Relaxed surfaces of Tm4Rh7Ge6 (Im-3m)

Miller indices refer to the conventional cell with roughly a = 8.3 Å. A slab's termination, or an adsorbate's site, needn't be the most stable one. Unless it was free, the lattice is the bulk crystal's, which may come from another functional.

A (111) slab (30 Ge, 35 Rh and 20 Tm atoms), relaxed in r2SCAN with the first 31 atoms held:
85
Lattice="11.7023 0 0 5.8511 10.1344 0 0 0 26.3831" pbc="T T F"
Tm 0 0 11.233
Rh 2.926 0 11.233
Tm 5.851 0 11.233
Rh 8.777 0 11.233
Rh 1.463 2.534 11.233
Rh 10.239 2.534 11.233
Tm 2.926 5.067 11.233
Tm 8.777 5.067 11.233
Rh 4.388 7.601 11.233
Rh 7.314 7.601 11.233
Ge 3.979 2.298 11.567
Ge 7.723 2.298 11.567
Ge 5.851 5.539 11.567
Rh 11.702 6.756 12.427
Ge 1.872 1.081 13.288
Ge 9.831 1.081 13.288
Ge 5.851 7.973 13.288
Rh 4.388 0.845 13.622
Rh 7.314 0.845 13.622
Rh 2.926 3.378 13.622
Tm 5.851 3.378 13.622
Rh 8.777 3.378 13.622
Tm 11.702 3.378 13.622
Rh 4.388 5.912 13.622
Rh 7.314 5.912 13.622
Tm 8.777 8.445 13.622
Tm 14.628 8.445 13.622
Ge 9.831 5.676 13.956
Ge 13.574 5.676 13.956
Ge 11.702 8.918 13.956
Rh 0 0 14.816
Rh 0 0 8.426
Ge 5.851 1.154 8.487
Ge 3.925 4.49 8.487
Ge 7.778 4.49 8.487
Tm 11.702 6.756 8.838
Tm 2.974 1.717 8.94
Tm 8.728 1.717 8.94
Rh 10.168 4.25 8.919
Rh 13.237 4.25 8.919
Tm 5.851 6.7 8.94
Rh 8.764 6.68 8.919
Rh 14.64 6.68 8.919
Rh 10.299 9.339 8.919
Rh 13.106 9.339 8.919
Ge 11.702 2.304 9.085
Ge 7.846 8.982 9.085
Ge 15.558 8.982 9.085
Rh 5.851 3.378 9.978
Ge 11.702 4.595 10.89
Ge 9.831 7.837 10.89
Ge 13.574 7.837 10.89
Ge 5.851 1.231 15.639
Ge 3.991 4.452 15.639
Ge 7.711 4.452 15.639
Tm 2.914 1.683 16.009
Tm 8.788 1.683 16.009
Rh 10.25 4.234 16.017
Rh 13.155 4.234 16.017
Tm 5.851 6.769 16.009
Rh 8.792 6.759 16.017
Rh 14.613 6.759 16.017
Rh 10.244 9.275 16.017
Rh 13.16 9.275 16.017
Tm 11.702 6.756 16.111
Ge 11.702 2.173 16.358
Ge 7.733 9.048 16.358
Ge 15.672 9.048 16.358
Rh 5.851 3.378 17.231
Ge 11.702 4.436 18.162
Ge 9.693 7.916 18.162
Ge 13.712 7.916 18.162
Rh 2.946 0.081 18.335
Tm 5.851 0.075 18.271
Rh 8.756 0.081 18.335
Rh 1.543 2.511 18.335
Rh 10.159 2.511 18.335
Tm 2.99 5.03 18.271
Tm 8.712 5.03 18.271
Rh 4.448 7.543 18.335
Rh 7.254 7.543 18.335
Tm 0 0 18.389
Ge 3.931 2.27 18.75
Ge 7.771 2.27 18.75
Ge 5.851 5.595 18.75

A (211) slab (24 Ge, 28 Rh and 16 Tm atoms), relaxed in r2SCAN:
68
Lattice="7.1661 0 0 0 11.7023 0 0 0 28.8126" pbc="T T F"
Tm 3.567 3.058 7.891
Ge 4.031 5.972 8.099
Ge 6.304 1.912 8.246
Ge 6.179 9.773 8.396
Rh 5.956 4.312 8.582
Rh 5.965 7.388 8.641
Rh 1.153 2.87 9.272
Tm 1.163 5.88 9.257
Rh 1.092 8.855 9.371
Tm 1.064 11.662 9.391
Rh 4.992 0.024 9.557
Rh 3.564 4.386 10.178
Rh 3.561 7.308 10.166
Ge 3.296 9.794 10.231
Ge 3.237 1.809 10.397
Ge 5.633 5.832 10.548
Tm 5.954 2.922 11.042
Tm 5.992 8.723 11.113
Ge 1.533 3.974 11.604
Ge 1.567 7.728 11.621
Ge 6.356 11.686 11.594
Rh 1.214 1.462 11.86
Rh 1.244 10.235 11.871
Rh 3.578 2.921 12.687
Tm 3.585 5.863 12.701
Rh 7.161 5.853 12.724
Rh 3.583 8.78 12.703
Tm 3.595 11.651 12.657
Rh 5.986 1.461 13.578
Rh 5.99 10.229 13.597
Ge 5.627 3.976 13.813
Ge 0.888 0.002 13.936
Ge 5.634 7.704 13.853
Tm 1.186 2.934 14.396
Tm 1.202 8.785 14.416
Ge 1.5 5.853 14.876
Ge 3.921 1.853 14.959
Ge 3.928 9.827 15
Rh 3.565 4.378 15.215
Rh 3.568 7.312 15.235
Rh 2.394 0.002 16.089
Tm 5.97 0.012 16.112
Rh 5.972 2.929 16.11
Rh 5.977 8.772 16.126
Tm 5.96 5.8 16.156
Rh 1.145 4.384 16.942
Rh 1.175 7.313 16.952
Ge 0.822 1.876 17.191
Ge 3.199 5.835 17.219
Ge 0.856 9.825 17.209
Tm 3.563 2.872 17.699
Tm 3.601 8.773 17.771
Ge 3.922 11.683 18.264
Ge 6.318 7.66 18.416
Rh 5.993 1.457 18.646
Ge 6.258 3.942 18.582
Rh 5.991 10.237 18.635
Rh 4.563 5.875 19.256
Rh 1.296 3.004 19.442
Tm 1.324 5.811 19.421
Rh 1.235 8.721 19.54
Tm 1.226 0.029 19.556
Rh 3.59 1.537 20.171
Rh 3.598 10.163 20.231
Ge 3.375 3.922 20.417
Ge 3.251 7.763 20.567
Ge 5.524 0.121 20.714
Tm 5.988 8.909 20.921

A (110) slab (12 Ge, 14 Rh and 8 Tm atoms), relaxed in r2SCAN with the first 15 atoms held:
34
Lattice="7.1661 0 0 -2.3887 6.7563 0 0 0 25.5395" pbc="T T F"
Rh 5.972 0.845 10.576
Rh -1.194 5.912 10.576
Tm 3.583 0 12.038
Ge 0.861 1.217 12.038
Tm -1.194 3.378 12.038
Rh 2.389 3.378 12.038
Ge 3.917 5.539 12.038
Rh 5.972 0.845 13.501
Rh -1.194 5.912 13.501
Ge 3.917 2.298 13.91
Ge 0.861 4.459 13.91
Rh 3.583 0 14.964
Tm 1.194 1.689 14.964
Rh -1.194 3.378 14.964
Tm 3.583 5.067 14.964
Rh 3.483 2.605 7.832
Rh 1.295 4.152 7.832
Ge 5.508 1.172 8.041
Ge -0.731 5.584 8.041
Rh 3.583 0 9.108
Tm 1.176 1.663 9.08
Rh -1.194 3.378 9.108
Tm 3.602 5.094 9.08
Ge 3.908 2.304 10.188
Ge 0.87 4.452 10.188
Ge 5.609 1.101 15.987
Ge -0.831 5.655 15.987
Rh 3.566 2.546 16.513
Rh 1.212 4.211 16.513
Rh 0 0 17.495
Tm 3.583 0 17.741
Tm -1.194 3.378 17.741
Ge 1.473 2.083 17.905
Ge 3.304 4.673 17.905

A (100) slab (18 Ge, 21 Rh and 12 Tm atoms), relaxed in r2SCAN with the first 24 atoms held:
51
Lattice="8.2747 0 0 0 8.2747 0 0 0 27.1339" pbc="T T F"
Ge 4.137 4.137 11.209
Rh 4.137 0 11.787
Tm 2.069 2.069 11.787
Tm 6.206 2.069 11.787
Rh 0 4.137 11.787
Tm 2.069 6.206 11.787
Tm 6.206 6.206 11.787
Ge 0 0 12.366
Rh 2.069 0 13.856
Rh 6.206 0 13.856
Ge 4.137 1.49 13.856
Rh 0 2.069 13.856
Ge 1.49 4.137 13.856
Rh 4.137 4.137 13.856
Ge 6.784 4.137 13.856
Rh 0 6.206 13.856
Ge 4.137 6.784 13.856
Ge 0 0 15.347
Rh 4.137 0 15.925
Tm 2.069 2.069 15.925
Tm 6.206 2.069 15.925
Rh 0 4.137 15.925
Tm 2.069 6.206 15.925
Tm 6.206 6.206 15.925
Rh 4.137 0 7.708
Tm 2.098 2.098 7.711
Tm 6.177 2.098 7.711
Rh 0 4.137 7.708
Tm 2.098 6.177 7.711
Tm 6.177 6.177 7.711
Ge 4.137 4.137 8.193
Ge 2.622 0 9.712
Ge 5.652 0 9.712
Rh 4.137 2.08 9.72
Ge 0 2.622 9.712
Rh 2.08 4.137 9.72
Rh 6.195 4.137 9.72
Ge 0 5.652 9.712
Rh 4.137 6.195 9.72
Rh 0 0 9.861
Ge 4.137 4.137 16.531
Rh 0 0 17.703
Ge 2.649 0 18.008
Ge 5.626 0 18.008
Rh 4.137 2.007 17.987
Ge 0 2.649 18.008
Rh 2.007 4.137 17.987
Rh 6.268 4.137 17.987
Ge 0 5.626 18.008
Rh 4.137 6.268 17.987
Ge 4.137 4.137 19.234
